Relaxed structures: Im-3m Li(110) on Pm-3m LuPd(110)

4 cells of Li(110) on 2 of LuPd(110), with [1-11] along [1-11]; the film is strained by −2.3% and −2.3% in the plane and +1.4% along its normal. The learned potential PET-MAD placed the film on the substrate, for up to three pairs of terminations. DFT then relaxed up to 6 Å on each side of the interface, with the rest of the substrate held and the rest of the film rigid, and the same atoms of each slab alone.

The interface (Li20Lu10Pd10), relaxed in r2SCAN+rVV10:
40
Lattice="3.3955 4.802 0 -3.3955 4.802 0 0 0 35.84" pbc="T T F"
Lu -0.002 4.789 7.056
Lu -0.002 9.591 7.056
Pd -1.699 7.187 7.319
Pd 1.697 7.187 7.319
Pd -1.698 4.794 9.394
Pd 1.698 4.794 9.394
Lu -0.001 2.394 9.538
Lu -0.001 7.196 9.538
Lu 0 0 11.89
Pd -1.698 2.401 11.89
Pd 1.698 2.401 11.89
Lu 0 4.802 11.89
Lu -0.001 2.407 14.277
Pd -1.699 4.808 14.319
Pd 1.699 4.807 14.318
Lu -0.001 7.208 14.278
Lu 0 0.01 16.648
Pd -1.698 2.412 16.588
Pd 1.698 2.411 16.588
Lu 0 4.811 16.647
Li -0.001 2.423 18.836
Li -0.003 7.224 18.834
Li -1.699 4.832 19.41
Li 1.696 4.835 19.41
Li -1.706 2.474 21.509
Li 1.697 2.474 21.508
Li -0.004 0.081 21.753
Li -0.004 4.875 21.754
Li -0.005 2.522 24.111
Li -1.702 4.923 24.111
Li 1.693 4.923 24.111
Li -0.005 7.324 24.111
Li -0.004 0.109 26.549
Li -1.702 2.51 26.549
Li 1.694 2.51 26.549
Li -0.004 4.911 26.549
Li -0.006 2.523 28.933
Li -1.704 4.924 28.933
Li 1.692 4.924 28.933
Li -0.006 7.325 28.933

The strained slab of Im-3m Li(110) alone (Li20), relaxed in r2SCAN+rVV10:
20
Lattice="3.3955 4.802 0 -3.3955 4.802 0 0 0 23.04" pbc="T T F"
Li -0.002 2.496 6.697
Li -1.705 4.894 6.719
Li 1.696 4.898 6.721
Li -0.006 7.294 6.702
Li -0.007 0.084 9.1
Li -1.706 2.49 9.088
Li 1.692 2.481 9.089
Li 0 4.881 9.097
Li -0.005 2.541 11.521
Li -1.702 4.942 11.521
Li 1.693 4.942 11.521
Li -0.005 7.343 11.521
Li -0.004 0.128 13.959
Li -1.702 2.529 13.959
Li 1.694 2.529 13.959
Li -0.004 4.93 13.959
Li -0.006 2.543 16.343
Li -1.704 4.944 16.343
Li 1.692 4.944 16.343
Li -0.006 7.345 16.343
